Relaxed structures: amorphous Si62Zn22Al16 oxide

A learned potential made each cell by melting and quenching, and DFT then relaxed it at 0 K.

A cell of the glass, with its volume free (Al6O63Si23Zn8), relaxed in r2SCAN+rVV10:
100
Lattice="11.0316 0 0 0 11.0316 0 0 0 11.0316" pbc="T T T"
Si 7.869 2.034 0.041
O 0.752 1.856 0.152
Al 8.795 4.84 0.228
Si 2.209 1.229 0.357
O 7.563 3.591 0.383
Al 7.836 7.719 0.387
O 6.518 1.252 0.56
O 2.252 5.35 0.811
O 7.683 6.03 0.789
Zn 2.281 7.426 0.793
O 6.247 8.394 0.762
O 9.194 1.703 0.856
O 10.331 4.332 0.911
O 4.712 6.114 0.905
O 2.343 10.745 1.072
Al 10.628 2.618 1.203
Zn 6.148 4.792 1.15
Si 3.846 10.138 1.305
O 9.149 8.188 1.393
O 3.007 2.134 1.47
Si 5.16 7.531 1.563
O 3.713 8.48 1.599
Zn 2.406 3.967 2.093
Zn 6.179 1.629 2.384
O 5.69 3.527 2.54
O 4.701 10.853 2.464
O 0.448 2.802 2.776
Si 9.299 8.655 2.886
O 9.32 10.279 2.935
O 5.646 7.308 3.079
Zn 3.006 1.506 3.397
O 10.749 8.162 3.482
O 7.044 0.479 3.703
O 3.252 3.597 3.76
O 8.056 8.174 3.827
O 9.495 1.589 3.942
Si 8.612 0.217 3.992
Si 4.865 3.4 3.952
Si 10.994 2.15 4.171
Al 5.205 10.925 4.218
O 4.983 1.789 4.271
Si 6.514 8.01 4.302
O 1.159 1.073 4.546
O 5.8 9.373 4.747
O 3.386 10.936 4.696
Si 0.44 8.159 4.919
O 5.547 4.368 5.044
O 1.505 6.927 4.981
O 3.989 6.483 5.326
O 1.166 9.56 5.27
O 10.813 3.173 5.429
O 6.53 6.85 5.457
O 8.867 10.62 5.477
Si 1.974 10.946 5.493
Si 5.373 5.791 5.8
O 10.333 7.839 6.015
Si 2.584 6.42 6.08
O 2.41 4.869 6.644
Si 10.307 2.857 6.932
Si 8.797 0.203 6.956
O 2.098 0.377 7.018
O 7.43 1.082 7.02
O 10.058 1.268 7.166
O 0.108 5.584 7.323
Si 10.224 6.94 7.324
O 9.057 3.723 7.429
O 5.214 5.468 7.377
O 8.733 6.344 7.448
O 2.457 7.337 7.409
O 5.766 2.909 7.94
O 0.651 3.147 7.867
Si 1.343 4.695 7.851
O 8.856 10.077 8.049
O 4.179 9.169 8.227
Si 6.689 1.646 8.34
Zn 1.504 1.446 8.422
Si 8.631 5.013 8.355
Si 5.648 4.423 8.527
O 10.756 7.759 8.568
Si 3.036 8.183 8.687
O 7.151 4.852 8.941
Zn 3.871 10.855 8.93
O 5.753 0.508 9.005
O 1.885 4.931 9.344
O 1.808 9.105 9.335
O 7.867 1.973 9.434
Si 8.846 9.558 9.602
O 9.568 5.098 9.677
O 2.753 1.142 9.828
O 4.674 4.458 9.797
O 8.329 8.047 9.782
Si 0.364 8.53 9.818
O 3.346 7.161 9.93
O 10.396 9.755 10.134
Al 3.439 5.483 10.448
O 7.861 10.443 10.495
Al 6.205 10.834 10.592
Zn 0.465 5.402 10.767
O 4.592 10.313 10.932
O 0.587 7.426 11.001

A cell of the glass, with its volume free (Al6O63Si23Zn8), relaxed in r2SCAN+rVV10:
100
Lattice="11.0986 0 0 0 11.0986 0 0 0 11.0986" pbc="T T T"
O 10.368 4.632 0.113
O 8.858 10.493 0.082
O 4.877 0.377 0.221
O 7.854 5.474 0.355
O 6.386 7.995 0.431
O 10.89 8.849 0.617
Zn 5.838 9.797 0.713
Si 3.341 0.694 0.846
Si 0.691 5.035 0.753
Si 6.61 4.607 1.058
O 2.682 10.316 1.156
O 5.369 5.586 1.462
O 8.045 1.375 1.648
O 0.542 6.433 1.557
Si 8.442 10.932 1.636
O 1.013 3.878 1.82
Zn 7.767 8.039 1.786
Si 10.997 7.885 1.87
O 7.203 9.954 2.058
O 3.495 1.409 2.258
O 7.189 3.821 2.3
O 9.513 7.565 2.444
O 9.667 10.497 2.575
O 10.347 2.05 2.727
Al 8.486 2.721 2.681
Si 2.182 9.925 2.678
O 1.211 8.494 2.76
Si 11.075 3.482 2.991
O 9.678 4.314 3.097
Al 4.56 5.365 3.092
O 3.173 6.363 3.124
O 1.253 11.076 3.239
O 4.207 3.694 3.286
Al 10.722 0.438 3.416
O 3.481 9.585 3.54
Si 3.968 2.176 3.585
Zn 9.78 6.129 3.911
Al 1.888 7.08 3.956
O 5.29 1.339 4.061
O 7.921 2.003 4.333
O 0.799 3.575 4.343
O 5.804 5.694 4.267
O 0.33 6.741 4.679
O 2.887 1.983 4.805
O 8.225 6.874 4.829
Si 6.558 1.165 4.976
O 5.721 8.381 4.953
Al 3.993 8.754 4.967
O 10.324 0.63 5.06
Si 7.04 5.812 5.211
O 7.885 4.413 5.386
O 2.583 7.844 5.41
O 6.85 10.76 5.414
Si 1.795 2.986 5.452
Si 7.999 2.904 5.802
O 2.5 4.258 6.132
Si 6.126 9.455 6.093
O 6.641 2.142 6.306
Si 10.511 1.436 6.397
Zn 0.841 7.815 6.368
O 4.511 9.819 6.441
O 0.842 2.206 6.5
Zn 8.459 7.761 6.53
O 9.337 2.564 6.596
O 6.793 6.189 6.799
O 7.108 8.911 7.267
O 10.181 7.526 7.352
O 1.304 9.488 7.406
O 4.461 5.321 7.464
O 10.408 0.359 7.595
Si 3.02 4.625 7.615
Zn 3.16 10.416 7.596
Si 5.939 5.549 8.033
O 2.048 5.807 8.184
Si 0.562 10.68 8.246
O 1.809 0.603 8.384
O 6.521 4.066 8.389
O 3.042 3.323 8.539
O 4.256 0.675 8.757
Si 10.143 7.197 8.938
Al 2.855 1.754 9.174
O 9.271 5.856 9.197
O 6.043 6.586 9.258
Zn 6.88 8.339 9.349
O 6.597 1.578 9.493
O 0.512 7.193 9.609
Si 5.515 0.41 9.732
Si 6.881 3.145 9.672
Si 1.99 6.438 9.694
O 9.232 8.385 9.687
O 6.144 10.056 9.702
O 0.019 10.262 9.69
O 8.465 3.413 9.941
O 3.242 7.292 10.166
Si 8.989 4.858 10.453
Si 10.007 9.561 10.583
O 1.805 5.168 10.718
O 2.603 1.591 10.867
O 6.03 3.66 10.952
Zn 4.895 6.818 10.993

A cell of the glass, with its volume free (Al6O63Si23Zn8), relaxed in r2SCAN+rVV10:
100
Lattice="11.3881 0 0 0 11.3881 0 0 0 11.3881" pbc="T T T"
O 2.237 4.753 0.249
O 9.698 6.449 0.161
O 7.715 0.462 0.356
O 4.702 5.758 0.535
O 2.617 7.312 0.704
O 7.027 9.143 0.782
Si 3.175 5.743 1.051
O 7.259 5.767 1.139
Zn 0.648 7.566 1.237
O 10.95 0.152 1.401
Si 8.762 6.234 1.479
O 8.873 2.408 1.933
Al 8.032 0.885 2.072
Si 7.788 9.017 2.151
O 9.373 5.037 2.336
O 8.701 7.652 2.298
O 11.22 8.951 2.433
O 8.891 10.327 2.373
Si 10.584 10.434 2.505
O 6.324 0.885 2.61
O 3.099 5.651 2.633
O 0.278 6.316 2.635
Si 8.907 3.626 2.973
O 6.675 9.033 3.321
O 7.38 3.852 3.544
Al 1.638 5.682 3.509
O 11.102 11.031 3.91
Zn 11.056 7.631 3.983
O 8.263 0.865 4.101
Si 6.623 0.884 4.183
O 9.953 3.35 4.2
O 1.827 4.218 4.541
O 4.851 4.328 4.499
O 1.529 6.968 4.74
Zn 0.368 3.099 4.791
Si 6.325 3.806 4.76
Si 6.553 9.446 4.874
O 6.069 10.995 4.982
O 6.192 2.162 5.148
Zn 9.351 1.826 5.334
Al 3.408 4.234 5.44
O 8.101 9.31 5.352
Si 0.077 11.282 5.473
O 11.277 1.492 5.718
O 5.501 8.592 5.692
O 10.235 7.813 5.898
O 6.999 4.565 6.026
O 1.493 10.721 5.956
Si 2.018 6.795 6.264
Si 9.369 9.174 6.305
O 10.255 10.519 6.267
O 3.181 5.672 6.506
O 3.511 2.944 6.566
O 2.745 8.221 6.639
O 9.553 5.073 6.73
O 8.428 2.564 6.864
Si 8.242 4.208 7.021
Al 4.487 8.518 7.049
Zn 6.81 1.551 7.141
O 0.814 6.319 7.202
Al 10.465 6.468 7.224
Al 2.096 9.787 7.267
O 5.942 0.089 7.753
O 8.84 8.96 7.796
O 3.801 10.028 7.88
Si 3.846 2.682 8.096
O 5.109 7.405 8.188
O 5.477 2.981 8.376
O 0.876 9.381 8.405
O 3.546 1.147 8.471
O 7.675 4.424 8.54
Zn 2.837 5.502 8.599
Si 4.635 11.31 8.658
O 10.094 6.72 8.892
O 2.978 3.674 9.069
Si 8.282 9.504 9.197
O 6.721 9.117 9.328
O 8.476 11.086 9.338
Si 6.727 3.415 9.369
O 2.624 7.094 9.447
O 7.548 2.061 9.632
Si 5.773 7.823 9.576
Si 0.816 9.463 9.995
O 6.57 6.574 10.191
O 4.86 11.173 10.222
Si 10.036 7.417 10.298
O 9.081 8.712 10.345
Si 8.44 0.944 10.384
O 0.008 10.764 10.407
O 9.934 1.468 10.683
Si 3.078 8.013 10.656
O 0.114 8.107 10.724
O 4.663 8.318 10.661
O 2.287 9.434 10.671
Zn 2.044 3.153 10.766
O 6.234 4.047 10.752
O 1.148 1.659 11.233
Si 11.264 0.736 11.285
Si 6.18 5.544 11.376
Zn 6.1 10.504 11.359

A cell of the glass, with its volume free (Al6O63Si23Zn8), relaxed in r2SCAN+rVV10:
100
Lattice="11.1263 0 0 0 11.1263 0 0 0 11.1263" pbc="T T T"
Si 5.932 0.214 0.215
O 7.518 4.512 0.423
O 7.375 10.64 0.528
Zn 2.048 1.532 0.572
O 5.993 1.747 0.622
O 0.257 8.275 0.683
Si 9.998 1.548 0.808
O 9.42 6.364 0.91
O 4.511 4.287 0.995
Al 7.1 3.001 1.108
O 4.906 6.899 1.124
O 4.815 10.592 1.168
O 0.239 2.265 1.336
O 9.938 11.123 1.3
O 8.658 2.194 1.371
Si 10.11 7.705 1.497
Zn 1.636 9.111 1.499
O 8.85 8.759 1.586
Si 8.555 10.31 1.569
O 1.992 11.117 1.603
Si 4.534 5.56 1.964
O 3.247 8.942 2.61
Si 4.432 10.051 2.609
O 3.191 5.954 2.819
Si 0.425 2.845 2.909
O 6.905 2.969 2.933
O 0.696 4.404 2.882
O 10.629 7.641 3.04
Si 2.187 0.503 3.145
O 8.039 10.823 3.094
O 1.875 2.072 3.249
O 5.612 5.292 3.201
Zn 8.52 1.936 3.446
O 5.714 9.544 3.438
O 3.812 0.245 3.512
O 10.309 2.307 3.709
Al 1.868 5.265 3.772
Si 6.178 3.976 3.956
Zn 3.257 7.621 4.078
O 1.304 10.723 4.094
Si 7.066 10.032 4.18
O 1.403 6.795 4.517
O 4.897 3.111 4.588
Si 11.046 7.494 4.59
O 2.51 4.337 5.049
O 7.759 8.898 5.012
O 6.508 0.282 5.052
Zn 4.66 1.15 5.126
O 7.116 4.423 5.152
O 9.849 6.786 5.364
O 0.18 8.905 5.379
O 4.626 7.66 5.514
O 8.575 1.906 5.631
Si 1.339 9.995 5.562
Si 3.756 3.665 5.724
O 2.82 9.283 5.655
Zn 5.719 6.168 5.936
O 0.35 2.449 6.044
Al 8.585 7.739 6.098
O 3.291 2.121 6.2
Si 7.394 0.961 6.311
Si 9.954 2.581 6.461
O 4.561 4.734 6.635
O 7.454 6.506 6.637
Al 7.927 4.811 6.679
Si 3.8 8.469 6.717
O 1.283 11.059 6.719
O 9.574 4.146 6.773
Al 1.638 1.617 6.889
O 8.053 10.863 7.03
O 6.246 1.724 7.145
O 9.246 8.587 7.456
O 4.697 9.535 7.605
O 3.034 7.466 7.659
O 9.797 1.749 7.84
O 7.186 3.98 7.969
Zn 3.759 5.862 8.181
Si 8.432 9.731 8.159
O 1.734 2.009 8.542
Si 6.528 2.666 8.547
O 7.038 9.166 8.726
Zn 10.126 4.645 8.761
O 2.998 4.37 8.991
Si 5.502 9.5 9.046
Si 9.162 1.146 9.176
O 7.662 1.75 9.35
O 9.197 10.653 9.255
Si 1.82 3.343 9.414
O 5.265 2.902 9.451
O 8.858 5.696 9.495
O 0.445 4.069 9.66
O 5.44 10.932 9.834
O 4.919 5.714 9.862
O 4.959 8.334 10.026
Al 4.252 4.019 10.343
O 10.131 1.65 10.353
Si 5.51 6.961 10.722
O 2.683 2.924 10.791
O 7.107 7.006 10.868
Si 8.263 5.841 10.965

A cell of the glass, with its volume free (Al6O64Si23Zn9), relaxed in r2SCAN+rVV10:
102
Lattice="10.9422 0 0 0 10.9422 0 0 0 10.9422" pbc="T T T"
O 6.829 6.982 0.018
Zn 9.537 8.83 0.515
O 0.566 5.436 0.575
Si 5.314 6.932 0.619
Si 6.055 9.776 0.587
Si 0.627 3.795 0.738
Si 3.393 2.817 0.809
O 7.671 9.912 0.765
O 2.205 9.645 0.889
O 9.951 10.765 0.953
O 8.029 1.79 1.147
Al 8.569 3.495 1.118
O 5.532 0.173 1.287
O 5.302 8.514 1.351
Si 8.501 0.304 1.496
O 10.265 3.316 1.501
O 2.079 3.527 1.452
Zn 1.215 7.008 1.558
O 5.06 5.83 1.686
Zn 0.65 10.365 1.863
O 4.339 2.326 2.048
O 10.814 8.449 2.119
Zn 3.54 9.013 2.218
O 7.809 4.386 2.494
Si 4.988 0.939 2.567
O 2.619 7.383 2.763
Zn 5.701 4.607 2.864
O 1.295 0.809 3.013
O 3.786 10.876 3.11
O 8.409 10.9 3.09
O 9.733 6.277 3.317
Si 8.311 5.573 3.502
O 7.067 6.626 3.49
O 3.546 4.947 3.64
O 6.08 1.178 3.712
Al 10.273 7.902 3.716
Si 2.565 0.645 4.028
Si 3.331 6.517 3.974
O 6.496 9.205 4.035
Zn 10.729 1.522 4.069
O 4.69 7.387 4.203
O 10.109 3.18 4.409
Si 7.929 9.968 4.356
O 5.532 3.528 4.491
Si 6.256 7.648 4.49
O 8.909 8.671 4.493
O 3.043 2.06 4.562
Al 3.745 3.64 4.814
Si 6.272 2.156 5.011
O 8.171 4.884 5.004
O 0.414 8.417 5.04
O 10.625 0.006 5.142
O 2.284 10.408 5.103
O 2.464 6.614 5.325
O 7.78 2.424 5.48
Si 8.979 3.498 5.456
Si 0.806 9.908 5.586
O 7.838 10.775 5.71
O 6.693 7.286 6.002
O 5.416 1.624 6.25
O 3.499 4.403 6.318
O 0.964 4.868 6.55
Zn 9.693 8.316 6.463
Si 2.429 5.571 6.596
O 9.745 6.438 6.564
Zn 7.834 5.866 6.732
O 9.469 3.913 6.957
O 0.781 9.775 7.22
Si 10.506 5.179 7.251
Al 8.366 10.815 7.391
O 8.516 9.081 7.743
Si 5.614 1.159 7.801
O 2.662 6.418 7.942
Zn 6.92 8.083 7.85
O 4.536 10.871 7.939
O 9.841 0.507 8.059
O 4.986 8.14 8.128
O 7.055 0.638 8.188
Si 0.338 10.879 8.365
O 1.427 1.142 8.473
O 7.622 6.303 8.604
O 5.278 2.423 8.738
O 4.984 5.095 8.675
O 2.846 3.366 8.767
O 10.682 5.415 8.808
Al 4.158 6.625 8.775
Si 4.502 9.543 8.831
Si 4.403 3.7 9.179
O 2.994 9.318 9.321
Si 1.906 2.274 9.5
O 0.5 10.024 9.768
O 5.612 9.748 10.007
Al 0.007 6.392 10.14
O 0.677 3.052 10.222
Si 7.998 6.143 10.176
Si 1.768 9.168 10.334
O 4.151 7.049 10.47
O 9.354 7.124 10.535
O 1.162 7.667 10.495
O 2.807 1.642 10.754
O 4.354 3.732 10.833
O 8.268 4.666 10.754

A cell of the glass, with its volume free (Al6O63Si23Zn8), relaxed in r2SCAN+rVV10:
100
Lattice="10.9903 0 0 0 10.9903 0 0 0 10.9903" pbc="T T T"
O 8.682 5.508 0.094
O 2.655 6.235 0.095
Si 5.153 3.135 0.232
Al 9.65 9.839 0.234
O 9.453 2.772 0.329
O 0.141 6.524 0.292
Si 1.54 10.233 0.395
O 6.685 3.433 0.553
Si 9.545 6.756 0.597
O 1.875 8.643 0.636
O 4.248 4.543 0.718
Al 6.773 9.707 0.675
Si 10.957 3.184 0.826
O 5.361 10.641 0.864
O 2.718 0.06 1.103
O 4.394 2.059 1.121
O 0.066 10.384 1.085
O 8.302 10.525 1.184
Si 4.209 0.498 1.539
Si 5.87 6.859 1.587
O 6.576 8.262 1.643
O 0.607 2.008 1.741
O 10.836 4.451 1.845
Si 3.785 5.161 2.242
O 4.34 6.701 2.202
O 9.431 6.969 2.211
O 6.675 5.673 2.375
O 2.244 5.069 2.628
Zn 9.032 0.012 2.863
Si 0.781 4.67 3.149
O 4.296 0.442 3.153
O 4.648 4.377 3.349
Si 0.584 1.808 3.364
Si 6.19 4.875 3.729
Si 9.491 6.433 3.704
O 1.787 0.892 3.861
O 10.154 1.212 3.869
O 0.701 3.311 4.001
O 8.725 5.091 4.001
O 0.161 5.98 4.008
Si 3.301 0.638 4.418
O 6.689 3.503 4.441
O 8.628 10.337 4.637
O 9.217 7.721 4.663
O 6.051 5.98 4.922
O 6.714 8.551 5.06
O 1.66 8.029 5.23
O 3.232 10.194 5.168
Si 8.275 8.91 5.292
O 3.776 1.762 5.416
Zn 8.421 3.813 5.352
Zn 5.231 2.844 5.543
O 1.966 4.907 5.625
Al 1.096 6.422 5.584
O 4.259 7.785 5.552
Si 5.791 7.373 5.654
Zn 9.704 0.658 5.802
Si 2.985 8.767 5.773
O 8.662 2.255 6.464
O 8.351 5.231 6.773
O 10.85 6.832 6.785
Zn 10.704 8.743 6.806
O 8.67 8.992 6.868
O 4.257 4.162 6.953
Si 2.694 4.673 7.05
O 10.954 10.607 7.026
O 6.263 7.148 7.237
O 6.204 2.871 7.368
O 2.823 8.889 7.41
O 2.557 6.272 7.472
Si 7.667 2.265 7.797
Al 9.78 5.857 7.771
Si 7.346 6.012 7.804
O 1.943 3.61 8.019
O 7.706 0.777 8.386
Si 5.175 3.932 8.388
Si 2.694 7.605 8.365
O 10.589 4.565 8.515
Zn 8.11 9.882 8.501
O 8.509 6.755 8.636
Al 0.269 0.134 8.691
O 10.982 1.89 8.705
O 6.404 5.034 8.65
Si 0.608 3.398 8.918
O 8.198 3.146 9.093
O 4.037 4.942 9.185
O 4.001 7.457 9.34
O 1.359 7.677 9.271
Zn 5.831 7.993 9.38
O 5.052 2.828 9.627
O 9.753 10.6 9.613
Zn 9.162 1.49 9.802
O 1.476 10.596 9.805
O 6.916 9.347 9.917
Si 4.088 5.959 10.397
O 0.909 3.479 10.533
Al 8.141 3.915 10.734
O 5.561 6.554 10.949
Si 1.457 7.298 10.869
O 9.247 8.201 10.962
